Relaxed crystal structures

Zn3Al2SeS5 (R3), relaxed in HSE06:
{"group": "R3", "cell": {"a": 6.682, "c": 18.416}, "sites": [["Zn", "9b", 0.0064, 0.3231, 0], ["Al", "3a", 0, 0, 0.1657], ["Al", "3a", 0, 0, 0.5035], ["Se", "3a", 0, 0, 0.9433], ["S", "3a", 0, 0, 0.2896], ["S", "3a", 0, 0, 0.628], ["S", "9b", 0.0298, 0.3359, 0.1277]]}

Zn3Al2SeS5 (P1), relaxed in HSE06:
{"group": "P1", "cell": {"a": 6.681, "b": 6.664, "c": 6.576, "alpha": 99.3, "beta": 99.64, "gamma": 120.08}, "sites": [["Zn", "1a", 0.5, 0.5, 0.5], ["Zn", "1a", 0.2166, 0.8826, 0.5037], ["Zn", "1a", 0.8875, 0.1811, 0.5063], ["Al", "1a", 0.7032, 0.3591, -0.0067], ["Al", "1a", 0.3732, 0.6919, 0.002], ["Se", "1a", 0.8262, 0.4833, 0.3786], ["S", "1a", 0.1485, 0.1352, 0.3565], ["S", "1a", 0.4944, 0.8126, 0.3708], ["S", "1a", 0.6434, 0.6342, 0.8801], ["S", "1a", 0.3579, 0.9864, 0.882], ["S", "1a", 1.0008, 0.3429, 0.8852]]}

Zn3Al2SeS5 (Cm), relaxed in HSE06:
{"group": "Cm", "cell": {"a": 6.664, "b": 11.572, "c": 6.522, "beta": 109.79}, "sites": [["Zn", "2a", 0.505, 0, 0.5], ["Zn", "4b", 0.53, 0.3373, 0.5038], ["Al", "4b", 0.5262, 0.1654, 1.0047], ["Se", "2a", 0.128, 0, 0.3353], ["S", "4b", 0.6478, 0.1651, 0.3759], ["S", "2a", 0.6303, 0, 0.8843], ["S", "4b", 0.6654, 0.3197, 0.8862]]}
